Relaxed crystal structures

Sr2NiIrO6 (Fm-3m), relaxed in r2SCAN:
{"group": "Fm-3m", "cell": {"a": 7.846}, "sites": [["Sr", "8c", 0.25, 0.25, 0.25], ["Ni", "4a", 0, 0, 0], ["Ir", "4b", 0.5, 0.5, 0.5], ["O", "24e", 0.2548, 0, 0]]}

Sr2NiRhO6 (Fm-3m), relaxed in r2SCAN:
{"group": "Fm-3m", "cell": {"a": 7.802}, "sites": [["Sr", "8c", 0.25, 0.25, 0.25], ["Ni", "4a", 0, 0, 0], ["Rh", "4b", 0.5, 0.5, 0.5], ["O", "24e", 0.2534, 0, 0]]}

Ra2NiIrO6 (Fm-3m), relaxed in r2SCAN:
{"group": "Fm-3m", "cell": {"a": 8.16}, "sites": [["Ra", "8c", 0.25, 0.25, 0.25], ["Ni", "4a", 0, 0, 0], ["Ir", "4b", 0.5, 0.5, 0.5], ["O", "24e", 0.2599, 0, 0]]}

Sr2NiFeO6 (Fm-3m), relaxed in r2SCAN:
{"group": "Fm-3m", "cell": {"a": 7.594}, "sites": [["Sr", "8c", 0.25, 0.25, 0.25], ["Ni", "4a", 0, 0, 0], ["Fe", "4b", 0.5, 0.5, 0.5], ["O", "24e", 0.2526, 0, 0]]}

La2NiMnO6 (Fm-3m), relaxed in r2SCAN:
{"group": "Fm-3m", "cell": {"a": 7.697}, "sites": [["La", "8c", 0.25, 0.25, 0.25], ["Ni", "4a", 0, 0, 0], ["Mn", "4b", 0.5, 0.5, 0.5], ["O", "24e", 0.2559, 0, 0]]}

Ba2NiIrO6 (R-3m), relaxed in r2SCAN:
{"group": "R-3m", "cell": {"a": 5.745, "c": 28.375}, "sites": [["Ba", "6c", 0, 0, 0.1261], ["Ba", "6c", 0, 0, 0.2868], ["Ir", "3a", 0, 0, 0], ["Ir", "3b", 0, 0, 0.5], ["Ni", "6c", 0, 0, 0.4073], ["O", "18h", 0.4868, 0.5132, 0.1248], ["O", "18h", 0.1596, 0.8404, 0.0393]]}
